Relaxed structures from a DFT study of P on Ge's site next to Sb on Si's site in SiGe (F-43m)

They can include metastable forms and reference structures, such as a clean host or a free molecule. Learned potentials proposed many of the starting structures, and made any amorphous part.

A periodic cell (Ge127PSbSi127), relaxed in DD-r2SCAN (7.7% exact exchange):
256
Lattice="-11.077 11.077 11.077 11.077 -11.077 11.077 11.077 11.077 -11.077" pbc="T T T"
Si 9.693 9.693 -9.692
Ge 8.309 8.309 -8.31
Ge 13.843 8.308 -8.309
Si 9.69 6.926 -6.924
Si 6.932 9.692 -6.915
Si 6.92 15.23 -6.921
Ge 8.31 5.54 -5.537
Ge 5.542 8.311 -5.533
Ge 11.079 8.303 -5.54
Ge 8.324 11.074 -5.525
Si 9.69 4.153 -4.151
Si 6.929 6.926 -4.15
Si 12.46 6.875 -4.202
Si 4.155 9.695 -4.151
Si 6.92 12.46 -4.158
Si 4.156 4.159 -4.149
Si 9.717 9.693 -4.13
Ge 2.772 2.772 -2.767
Ge 8.309 2.767 -2.768
Ge 13.843 2.768 -2.769
Ge 19.382 2.765 -2.764
Ge 5.542 5.543 -2.766
Ge 11.079 5.537 -2.774
Ge 16.618 5.528 -2.772
Ge 13.846 8.246 -2.831
Ge 2.77 8.318 -2.759
Ge 8.314 8.313 -2.764
Ge 5.54 11.079 -2.767
Ge 8.296 13.85 -2.779
Si 4.156 1.387 -1.384
Si 9.693 1.385 -1.384
Si 15.226 1.385 -1.38
Si 20.77 1.382 -1.382
Si 18.003 4.147 -1.382
Si 1.387 4.153 -1.382
Si 6.932 4.162 -1.385
Si 12.461 4.154 -1.386
Si 4.155 6.926 -1.382
Si 9.717 6.947 -1.383
Si 1.383 9.697 -1.38
Si 6.925 9.696 -1.381
Si 4.153 12.464 -1.387
Si 1.384 15.229 -1.384
Ge 2.769 -0.001 -0.001
Ge 8.307 0.001 -0.002
Ge 13.846 -0.002 0
Ge 19.384 -0.002 0.002
Ge 0.011 2.758 0
Ge 5.544 2.775 -0.001
Ge 11.078 2.77 -0.001
Ge 16.615 2.768 0.003
Ge 2.77 5.539 0.002
Ge 13.853 5.537 -0.007
Ge 8.324 5.552 -0.003
Ge 0.001 8.308 0.003
Ge 5.54 8.309 0.002
Ge 11.102 8.34 0.021
Ge 2.77 11.076 0
Ge 8.306 11.083 0.006
Ge -0.001 13.845 -0.001
Ge 5.536 13.849 -0.003
Ge 2.767 16.616 -0.002
Si 4.149 -1.38 1.386
Si 9.693 -1.382 1.382
Si 15.233 -1.384 1.387
Si 1.39 1.379 1.386
Si 6.924 1.386 1.384
Si 12.467 1.386 1.379
Si 18.001 1.383 1.387
Si -1.366 4.135 1.387
Si 4.153 4.152 1.385
Si 9.693 4.155 1.383
Si 15.231 4.154 1.385
Si 1.385 6.922 1.387
Si 6.92 6.919 1.383
Si 12.463 6.917 1.383
Si -1.386 9.691 1.385
Si 4.153 9.689 1.387
Si 9.675 9.693 1.402
Si 1.383 12.456 1.379
Si 6.916 12.464 1.388
Si 4.151 15.23 1.382
Si 1.382 17.999 1.384
Ge 8.305 -2.765 2.765
Ge 13.849 -2.767 2.772
Ge 0.001 -0.001 2.77
Ge 5.538 0.003 2.768
Ge 11.088 0 2.758
Ge 16.621 -0.001 2.775
Ge -2.769 2.768 2.771
Ge 2.77 2.768 2.77
Ge 8.308 2.771 2.768
Ge 13.847 2.77 2.768
Ge 0.001 5.538 2.771
Ge 5.537 5.536 2.767
Ge 11.076 5.538 2.77
Ge -2.768 8.303 2.767
Ge 2.77 8.302 2.775
Ge 8.296 8.298 2.774
Ge -0.001 11.076 2.768
Ge 5.536 11.074 2.772
Ge -2.77 13.847 2.77
Ge 2.768 13.835 2.758
Ge 8.287 13.855 2.778
Ge -0.002 16.615 2.768
Ge 5.533 16.618 2.765
Ge 10.978 11.054 2.867
Si 6.926 -1.383 4.147
Si 9.711 1.387 4.135
Si 1.382 15.212 4.135
Si 4.151 17.997 4.147
Si 9.685 -4.142 4.161
Si 15.233 -4.149 4.159
Si 1.384 -1.386 4.155
Si 12.464 -1.382 4.153
Si -1.384 1.383 4.156
Si 4.154 1.385 4.155
Si 15.23 1.385 4.152
Si 1.386 4.152 4.156
Si 6.92 4.156 4.153
Si 12.463 4.155 4.152
Si -1.384 6.926 4.156
Si 4.153 6.913 4.162
Si 9.69 6.921 4.156
Si 1.384 9.693 4.152
Si 6.918 9.69 4.159
Si 12.444 9.693 4.171
Si -1.387 12.46 4.152
Si 4.151 12.459 4.153
Si 9.646 12.485 4.2
Si -4.152 15.233 4.156
Si 6.91 15.238 4.161
Ge 8.304 -5.536 5.542
Ge 5.541 -2.772 5.528
Ge 11.081 -2.765 5.541
Ge 2.776 -0.007 5.537
Ge 8.339 -0.003 5.507
Ge 13.847 0.001 5.539
Ge -0.001 2.77 5.539
Ge 5.543 2.767 5.537
Ge 11.078 2.771 5.538
Ge 16.614 2.767 5.537
Ge -2.771 5.54 5.536
Ge 8.306 5.536 5.54
Ge 13.849 5.552 5.522
Ge 0.002 8.309 5.537
Ge 5.534 8.303 5.544
Ge 11.072 8.298 5.55
Ge -2.783 11.074 5.522
Ge 2.767 11.075 5.539
Ge -0.002 13.845 5.538
Ge 5.533 13.842 5.541
Ge -5.529 13.85 5.55
Ge 2.772 16.584 5.507
Ge 13.847 -5.513 5.564
Ge 2.772 5.522 5.552
Ge 8.282 11.076 5.564
Si 9.685 -6.916 6.936
Si 6.921 -4.153 6.924
Si 12.463 -4.137 6.94
Si 4.163 -1.394 6.917
Si 9.699 -1.383 6.92
Si 1.386 1.382 6.917
Si 6.97 1.386 6.875
Si 12.462 1.386 6.922
Si 4.152 4.129 6.947
Si -1.387 4.155 6.921
Si 9.693 4.156 6.926
Si 15.23 4.162 6.914
Si -4.158 6.926 6.917
Si 1.386 6.926 6.919
Si 6.919 6.917 6.927
Si 12.463 6.919 6.926
Si -1.393 9.692 6.914
Si 4.151 9.691 6.926
Si 9.687 9.69 6.928
Si -4.15 12.46 6.926
Si 1.382 12.46 6.922
Si 6.906 12.46 6.94
Si 4.151 15.224 6.92
Ge 5.6 0 8.246
Ge 11.081 -5.536 8.313
Ge 8.318 -2.772 8.305
Ge 0.025 0.021 8.34
Ge 11.078 0.003 8.308
Ge 2.748 2.743 8.34
Ge 8.309 2.767 8.303
Ge 13.847 2.775 8.302
Ge -5.543 5.543 8.304
Ge -0.005 5.55 8.298
Ge 5.533 5.531 8.313
Ge 11.079 5.536 8.309
Ge -2.775 8.311 8.304
Ge 2.767 8.306 8.31
Ge 8.302 8.303 8.311
Ge -5.541 11.079 8.306
Ge -0.006 11.076 8.302
Ge 5.527 11.075 8.318
Ge 11.074 11.074 8.31
Si 1.443 -1.43 9.647
Si 4.199 1.326 9.647
Si 4.163 -4.16 9.683
Si 9.699 -4.157 9.695
Si 6.929 -1.394 9.683
Si -1.402 1.402 9.693
Si 9.691 1.385 9.691
Si 6.899 4.129 9.694
Si -4.159 4.159 9.69
Si 1.367 4.17 9.693
Si -6.926 6.926 9.691
Si -1.39 6.928 9.69
Si 4.15 6.921 9.696
Si 9.684 6.913 9.692
Si -4.157 9.695 9.691
Si 1.381 9.693 9.69
Si 6.92 9.691 9.695
Si 12.458 9.689 9.693
P 3.388 -0.619 10.458
Ge 8.339 -5.57 11.074
Ge 5.599 -2.831 11.077
Ge 8.309 -0.007 11.07
Ge 5.505 2.743 11.098
Ge -0.099 2.867 11.054
Ge 2.763 5.54 11.083
Ge 8.294 5.522 11.074
Ge -2.795 5.564 11.076
Ge -5.55 8.318 11.076
Ge -0.003 8.31 11.074
Ge 5.536 8.306 11.079
Ge 11.071 8.302 11.076
Sb 1.511 1.258 12.335
Si 4.199 -1.43 12.403
Si 6.97 -4.202 12.463
Si 6.929 1.382 12.46
Si -1.431 4.2 12.486
Si 4.153 4.17 12.479
Si 9.69 4.152 12.46
Si -4.171 6.94 12.46
Si 1.381 6.93 12.465
Si 6.927 6.926 12.46
Ge 5.543 -5.54 13.844
Ge 2.748 -2.737 13.821
Ge 5.505 0.021 13.821
Ge 2.792 2.867 13.945
Ge 5.548 5.55 13.851
Ge -0.009 5.558 13.855
Si 4.152 -4.131 15.206
Si 6.899 -1.384 15.206
Si 4.153 1.402 15.248
Si 1.36 4.2 15.277
Ge 5.533 -2.764 16.609
Ge 2.763 0.006 16.617
Ge -0.009 2.778 16.636
Si 4.15 -1.381 17.998
Si 1.381 1.387 18.007
Ge 2.767 -2.768 19.383

A periodic cell (Ge127PSbSi127, charge +1, net moment 1 μB), relaxed in r2SCAN:
256
Lattice="-11.0935 11.0935 11.0935 11.0935 -11.0935 11.0935 11.0935 11.0935 -11.0935" pbc="T T T"
Si 9.709 9.708 -9.707
Ge 8.326 8.325 -8.318
Si 9.707 6.935 -6.933
Si 6.942 9.707 -6.925
Si 12.478 9.705 -6.937
Ge 8.324 5.549 -5.544
Ge 5.55 8.324 -5.542
Ge 11.097 8.32 -5.547
Ge 8.333 11.094 -5.535
Si 4.161 4.163 -4.154
Si 9.707 4.16 -4.158
Si 6.936 6.935 -4.158
Si 12.478 6.912 -4.181
Si 4.159 9.708 -4.158
Si 6.923 12.479 -4.17
Si 9.726 9.704 -4.142
Ge 2.776 2.776 -2.768
Ge 8.326 2.774 -2.768
Ge 19.412 2.768 -2.768
Ge 11.097 5.546 -2.773
Ge 16.649 5.53 -2.783
Ge 5.55 5.55 -2.769
Ge 2.774 8.332 -2.761
Ge 8.323 8.324 -2.769
Ge 13.897 8.278 -2.815
Ge 5.545 11.095 -2.774
Ge 8.301 13.872 -2.793
Ge 2.77 19.413 -2.772
Si 4.163 1.389 -1.384
Si 9.709 1.386 -1.385
Si 15.246 1.386 -1.38
Si 20.8 1.384 -1.383
Si 1.388 4.16 -1.383
Si 6.942 4.168 -1.386
Si 12.478 4.156 -1.388
Si 18.029 4.153 -1.383
Si 4.159 6.935 -1.385
Si 15.264 6.909 -1.398
Si 9.726 6.951 -1.389
Si 1.386 9.713 -1.379
Si 6.929 9.706 -1.387
Si 4.157 12.482 -1.39
Si 9.675 12.477 -1.408
Si 1.387 15.25 -1.385
Si 6.927 15.257 -1.389
Si 1.383 20.796 -1.384
Ge 2.769 0.003 -0.001
Ge 8.319 0.001 -0.001
Ge 13.863 -0.001 0.003
Ge 19.412 -0.002 0.002
Ge 0.002 2.77 0
Ge 5.552 2.779 0
Ge 11.094 2.771 0.001
Ge 16.639 2.769 0.002
Ge 2.774 5.547 0.002
Ge 13.87 5.538 -0.004
Ge 8.333 5.558 0.001
Ge 0.003 8.32 0.002
Ge 5.545 8.319 0.002
Ge 11.124 8.339 0.014
Ge 2.773 11.096 0.003
Ge 8.309 11.097 0.004
Ge 0.001 13.865 0.001
Ge 5.541 13.869 -0.004
Ge 2.771 16.64 -0.001
Si 4.152 -1.38 1.386
Si 9.706 -1.384 1.385
Si 15.256 -1.385 1.389
Si 1.386 1.386 1.386
Si 6.934 1.388 1.385
Si 12.48 1.386 1.387
Si 18.027 1.385 1.388
Si -1.381 4.153 1.389
Si 4.158 4.157 1.386
Si 9.706 4.158 1.386
Si 15.254 4.156 1.388
Si 1.387 6.932 1.388
Si 6.923 6.923 1.386
Si 12.481 6.918 1.386
Si -1.384 9.705 1.388
Si 4.157 9.703 1.389
Si 9.675 9.685 1.384
Si 1.386 12.48 1.387
Si 6.92 12.481 1.388
Si -1.386 15.253 1.386
Si 4.156 15.253 1.385
Si 1.384 18.025 1.385
Ge 8.318 -2.769 2.769
Ge 13.87 -2.769 2.776
Ge 0 0.001 2.772
Ge 5.546 0.002 2.77
Ge 11.096 0 2.77
Ge 16.645 0 2.779
Ge -2.775 2.773 2.773
Ge 2.771 2.772 2.772
Ge 8.319 2.773 2.774
Ge 13.865 2.771 2.773
Ge -0.001 5.547 2.773
Ge 5.541 5.539 2.775
Ge 11.09 5.54 2.776
Ge 2.773 8.314 2.779
Ge 8.301 8.3 2.779
Ge 0.001 11.094 2.773
Ge 5.541 11.089 2.776
Ge -2.768 13.869 2.776
Ge 2.772 13.863 2.77
Ge 8.299 13.87 2.777
Ge -0.001 16.64 2.774
Ge 5.541 16.641 2.769
Ge 2.771 19.413 2.77
Ge 10.955 11 2.911
Si 15.255 -4.155 4.164
Si 9.7 -4.149 4.166
Si 6.936 -1.384 4.153
Si 12.481 -1.384 4.16
Si -1.387 1.385 4.159
Si 4.16 1.387 4.156
Si 9.713 1.388 4.153
Si 15.251 1.385 4.157
Si 1.387 4.16 4.159
Si 6.931 4.159 4.161
Si 12.48 4.158 4.16
Si 18.024 4.16 4.159
Si -1.388 6.935 4.159
Si 4.159 6.923 4.168
Si 9.704 6.927 4.162
Si 1.387 9.708 4.157
Si 6.927 9.704 4.164
Si 12.482 9.685 4.191
Si -1.386 12.479 4.16
Si 4.156 12.478 4.16
Si 9.655 12.505 4.211
Si 1.384 15.246 4.153
Si -4.155 15.255 4.162
Si 6.921 15.259 4.166
Si 4.156 18.023 4.153
Ge 8.32 -5.548 5.546
Ge 5.555 -2.783 5.53
Ge 11.097 -2.769 5.548
Ge 2.777 -0.005 5.538
Ge 8.332 -0.003 5.534
Ge 13.867 0.001 5.547
Ge -0.004 2.776 5.541
Ge 5.546 2.769 5.546
Ge 11.093 2.773 5.548
Ge 16.634 2.775 5.54
Ge -2.777 5.549 5.542
Ge 8.316 5.542 5.55
Ge 13.865 5.558 5.533
Ge -0.002 8.325 5.54
Ge -2.786 11.095 5.533
Ge 2.771 11.092 5.547
Ge -0.001 13.867 5.548
Ge 5.541 13.862 5.548
Ge 2.775 16.627 5.534
Ge 13.87 -5.517 5.577
Ge 2.771 5.533 5.559
Ge 5.542 8.315 5.551
Ge 11.087 8.3 5.565
Ge 8.289 11.089 5.578
Ge -5.528 13.872 5.565
Si 9.7 -6.928 6.945
Si 6.935 -4.163 6.931
Si 4.17 -1.398 6.909
Si 9.713 -1.384 6.93
Si 1.387 1.385 6.918
Si 6.953 1.388 6.913
Si 12.481 1.388 6.933
Si -1.39 4.162 6.927
Si 9.706 4.158 6.935
Si 15.252 4.168 6.924
Si -4.163 6.935 6.93
Si 1.387 6.943 6.923
Si 6.931 6.929 6.935
Si 12.48 6.923 6.943
Si -6.934 9.706 6.937
Si -1.396 9.707 6.924
Si 4.157 9.707 6.935
Si 9.702 9.704 6.94
Si -4.151 12.479 6.943
Si 1.384 12.478 6.933
Si 4.156 15.246 6.93
Si 12.478 -4.14 6.954
Si 4.162 4.14 6.952
Si 6.912 12.481 6.954
Ge 11.097 -5.546 8.325
Ge 8.336 -2.783 8.311
Ge 0.031 0.014 8.339
Ge 5.587 -0.031 8.278
Ge 11.096 0.002 8.321
Ge 2.759 2.742 8.339
Ge 8.32 2.769 8.32
Ge 13.866 2.779 8.314
Ge 5.542 5.542 8.324
Ge 11.091 5.539 8.326
Ge -5.551 5.551 8.316
Ge -0.007 5.564 8.301
Ge -2.778 8.324 8.316
Ge 2.77 8.321 8.32
Ge 8.315 8.315 8.324
Ge -5.547 11.095 8.322
Ge -0.007 11.093 8.314
Ge 5.534 11.091 8.333
Ge 11.09 11.089 8.325
Ge 2.771 13.863 8.32
Si 9.713 -4.163 9.71
Si 1.455 -1.425 9.669
Si 6.957 -1.398 9.696
Si 4.197 1.317 9.669
Si 9.71 1.387 9.706
Si 6.914 4.14 9.704
Si 1.388 4.191 9.685
Si -6.936 6.935 9.707
Si -1.391 6.939 9.705
Si 4.16 6.936 9.706
Si 9.698 6.923 9.708
Si -4.162 9.708 9.707
Si 1.383 9.709 9.703
Si 6.931 9.706 9.709
P 2.997 -0.225 10.869
Ge -0.138 2.91 11
Ge 8.332 -5.56 11.091
Ge 5.587 -2.815 11.063
Ge 8.328 -0.005 11.089
Ge 5.527 2.742 11.107
Ge 8.307 5.532 11.095
Ge -2.805 5.577 11.09
Ge 2.769 5.557 11.097
Ge -5.56 8.332 11.092
Ge -0.004 8.325 11.09
Ge 5.546 8.321 11.096
Ge 11.087 8.314 11.094
Si 4.197 -1.425 12.411
Si 6.953 -4.181 12.482
Sb 1.39 1.381 12.476
Si 6.947 1.385 12.479
Si -1.438 4.211 12.505
Si 4.181 4.19 12.477
Si 1.384 6.946 12.482
Si 6.942 6.943 12.479
Si -4.181 6.953 12.481
Ge 2.758 -2.755 13.836
Ge 5.527 0.013 13.836
Ge 5.546 -5.548 13.863
Ge 8.32 -2.774 13.863
Ge -0.005 5.567 13.871
Ge 5.565 5.564 13.873
Ge 2.866 2.91 14.003
Si 4.161 -4.142 15.234
Si 6.914 -1.389 15.234
Si 4.181 1.383 15.284
Si 1.36 4.21 15.304
Ge 5.542 -2.77 16.636
Ge 2.769 0.003 16.651
Ge -0.005 2.777 16.661
Si 1.384 1.388 18.04

A periodic cell (Ge127PSbSi127), relaxed in r2SCAN:
256
Lattice="-11.0935 11.0935 11.0935 11.0935 -11.0935 11.0935 11.0935 11.0935 -11.0935" pbc="T T T"
Si 9.708 9.707 -9.707
Ge 8.322 8.321 -8.322
Ge 13.863 8.32 -8.322
Si 9.704 6.936 -6.935
Si 6.942 9.707 -6.925
Si 6.93 15.252 -6.931
Ge 8.322 5.548 -5.545
Ge 5.55 8.324 -5.542
Ge 11.095 8.316 -5.548
Ge 8.336 11.091 -5.534
Si 4.162 4.165 -4.155
Si 9.704 4.159 -4.157
Si 6.939 6.937 -4.157
Si 12.478 6.886 -4.207
Si 4.161 9.709 -4.157
Si 6.93 12.478 -4.164
Si 9.731 9.708 -4.137
Ge 2.776 2.776 -2.771
Ge 8.322 2.771 -2.772
Ge 13.863 2.772 -2.773
Ge 19.411 2.769 -2.769
Ge 11.095 5.545 -2.778
Ge 16.643 5.535 -2.776
Ge 5.55 5.552 -2.77
Ge 2.774 8.331 -2.763
Ge 8.327 8.325 -2.768
Ge 13.868 8.259 -2.835
Ge 5.548 11.095 -2.772
Ge 8.308 13.871 -2.783
Si 4.162 1.389 -1.386
Si 9.708 1.387 -1.386
Si 15.248 1.387 -1.382
Si 20.8 1.384 -1.384
Si 1.389 4.159 -1.384
Si 6.942 4.168 -1.387
Si 12.479 4.16 -1.388
Si 18.03 4.153 -1.384
Si 4.161 6.937 -1.384
Si 9.731 6.956 -1.386
Si 1.385 9.712 -1.382
Si 6.935 9.71 -1.383
Si 4.159 12.483 -1.389
Si 1.386 15.252 -1.386
Ge 2.773 0 -0.001
Ge 8.319 0.001 -0.002
Ge 13.867 -0.002 0
Ge 19.412 -0.002 0.002
Ge 0.011 2.762 0.001
Ge 5.552 2.779 -0.001
Ge 11.095 2.774 -0.001
Ge 16.64 2.772 0.003
Ge 2.775 5.547 0.002
Ge 13.873 5.545 -0.007
Ge 8.336 5.56 -0.003
Ge 0.001 8.32 0.003
Ge 5.548 8.322 0.002
Ge 11.118 8.352 0.021
Ge 2.774 11.093 0
Ge 8.318 11.099 0.006
Ge -0.001 13.865 -0.001
Ge 5.544 13.869 -0.003
Ge 2.771 16.641 -0.002
Si 4.155 -1.382 1.388
Si 9.707 -1.384 1.384
Si 15.256 -1.386 1.39
Si 1.392 1.381 1.388
Si 6.934 1.389 1.386
Si 12.485 1.388 1.381
Si 18.027 1.385 1.389
Si -1.368 4.141 1.389
Si 4.159 4.158 1.387
Si 9.708 4.162 1.385
Si 15.254 4.16 1.387
Si 1.387 6.932 1.389
Si 6.93 6.929 1.385
Si 12.482 6.927 1.385
Si -1.388 9.706 1.387
Si 4.159 9.704 1.39
Si 9.689 9.707 1.404
Si 1.385 12.474 1.381
Si 6.926 12.483 1.389
Si 4.157 15.253 1.384
Si 1.384 18.026 1.386
Ge 8.317 -2.769 2.769
Ge 13.869 -2.771 2.776
Ge 0.001 -0.001 2.774
Ge 5.546 0.003 2.772
Ge 11.104 0 2.762
Ge 16.645 -0.001 2.779
Ge -2.773 2.772 2.775
Ge 2.774 2.772 2.774
Ge 8.32 2.775 2.772
Ge 13.867 2.774 2.772
Ge 0.001 5.546 2.775
Ge 5.545 5.545 2.771
Ge 11.093 5.547 2.774
Ge -2.772 8.316 2.771
Ge 2.774 8.315 2.779
Ge 8.308 8.31 2.778
Ge -0.001 11.093 2.772
Ge 5.544 11.091 2.776
Ge -2.774 13.867 2.774
Ge 2.772 13.855 2.762
Ge 8.3 13.875 2.782
Ge -0.002 16.639 2.772
Ge 5.542 16.642 2.769
Ge 10.994 11.069 2.872
Si 9.725 1.389 4.141
Si 1.384 15.235 4.141
Si 15.255 -4.155 4.166
Si 9.699 -4.148 4.167
Si 1.386 -1.388 4.161
Si 6.936 -1.385 4.153
Si 12.483 -1.384 4.16
Si -1.386 1.385 4.162
Si 4.161 1.387 4.161
Si 15.252 1.387 4.159
Si 1.388 4.158 4.162
Si 6.93 4.162 4.159
Si 12.481 4.162 4.159
Si -1.386 6.936 4.162
Si 4.16 6.924 4.168
Si 9.705 6.931 4.162
Si 1.386 9.707 4.159
Si 6.928 9.704 4.166
Si 12.462 9.707 4.177
Si -1.389 12.479 4.159
Si 4.157 12.477 4.159
Si 9.66 12.503 4.206
Si -4.158 15.255 4.162
Si 6.921 15.26 4.167
Si 4.157 18.023 4.153
Ge 8.317 -5.544 5.55
Ge 5.549 -2.777 5.536
Ge 11.098 -2.769 5.549
Ge 2.78 -0.007 5.545
Ge 8.351 -0.003 5.516
Ge 13.868 0.001 5.548
Ge -0.001 2.774 5.547
Ge 5.551 2.771 5.545
Ge 11.094 2.775 5.546
Ge 16.638 2.771 5.545
Ge -2.775 5.548 5.545
Ge 8.318 5.544 5.548
Ge 13.869 5.56 5.531
Ge 0.002 8.321 5.545
Ge -2.787 11.091 5.531
Ge 2.771 11.092 5.548
Ge -0.002 13.865 5.546
Ge 5.542 13.862 5.549
Ge 2.776 16.609 5.516
Ge 13.867 -5.521 5.573
Ge 2.776 5.531 5.56
Ge 5.543 8.316 5.552
Ge 11.089 8.31 5.558
Ge 8.294 11.092 5.573
Ge -5.537 13.871 5.558
Si 9.699 -6.927 6.946
Si 6.932 -4.159 6.934
Si 4.169 -1.396 6.926
Si 9.713 -1.385 6.93
Si 1.388 1.384 6.927
Si 6.98 1.388 6.886
Si 12.481 1.389 6.933
Si -1.389 4.162 6.931
Si 9.707 4.162 6.936
Si 15.253 4.168 6.924
Si -4.164 6.937 6.928
Si 1.388 6.936 6.929
Si 6.93 6.928 6.937
Si 12.482 6.929 6.937
Si -1.395 9.707 6.924
Si 4.157 9.705 6.937
Si 9.701 9.704 6.938
Si -4.156 12.478 6.937
Si 1.384 12.479 6.933
Si 4.157 15.247 6.93
Si 12.481 -4.143 6.95
Si 4.159 4.135 6.957
Si 6.916 12.478 6.95
Ge 11.098 -5.544 8.325
Ge 8.331 -2.777 8.317
Ge 5.608 -0.001 8.259
Ge 11.095 0.003 8.32
Ge 8.321 2.771 8.316
Ge 13.867 2.779 8.315
Ge 5.541 5.54 8.326
Ge 11.095 5.545 8.322
Ge -5.551 5.552 8.316
Ge -0.005 5.558 8.31
Ge -2.779 8.324 8.316
Ge 2.771 8.318 8.322
Ge 8.315 8.316 8.324
Ge -5.549 11.095 8.318
Ge -0.006 11.093 8.315
Ge 5.536 11.092 8.331
Ge 11.091 11.091 8.323
Ge 0.025 0.021 8.352
Ge 2.752 2.748 8.352
Si 4.169 -4.167 9.697
Si 9.713 -4.163 9.709
Si 1.445 -1.434 9.66
Si 6.94 -1.396 9.697
Si 4.206 1.328 9.66
Si -1.404 1.404 9.707
Si 9.706 1.387 9.706
Si 6.91 4.135 9.708
Si -4.165 4.165 9.705
Si 1.369 4.177 9.707
Si -6.937 6.937 9.706
Si -1.393 6.938 9.705
Si 4.156 6.931 9.71
Si 9.698 6.924 9.707
Si -4.164 9.709 9.706
Si 1.383 9.707 9.704
Si 6.93 9.705 9.71
Si 12.477 9.704 9.707
P 3.385 -0.612 10.482
Ge 8.351 -5.578 11.09
Ge 5.608 -2.835 11.092
Ge 8.321 -0.007 11.086
Ge 5.514 2.748 11.114
Ge -0.099 2.872 11.069
Ge 2.767 5.548 11.099
Ge 8.307 5.531 11.091
Ge -2.8 5.572 11.092
Ge -5.558 8.331 11.092
Ge -0.003 8.322 11.091
Ge 5.545 8.318 11.095
Ge 11.087 8.315 11.093
Sb 1.517 1.256 12.35
Si 4.206 -1.434 12.422
Si 6.98 -4.207 12.482
Si 6.939 1.384 12.478
Si -1.433 4.206 12.504
Si 4.16 4.177 12.498
Si 9.705 4.158 12.479
Si 1.384 6.94 12.483
Si 6.937 6.936 12.478
Si -4.177 6.95 12.479
Ge 2.752 -2.741 13.842
Ge 5.514 0.021 13.842
Ge 5.551 -5.548 13.865
Ge -0.009 5.566 13.876
Ge 5.556 5.558 13.871
Ge 2.798 2.872 13.966
Si 4.159 -4.137 15.229
Si 6.91 -1.386 15.229
Si 4.16 1.404 15.271
Si 1.363 4.206 15.3
Ge 5.541 -2.768 16.633
Ge 2.767 0.006 16.642
Ge -0.009 2.782 16.66
Si 4.156 -1.383 18.025
Si 1.384 1.389 18.034
Ge 2.771 -2.772 19.412
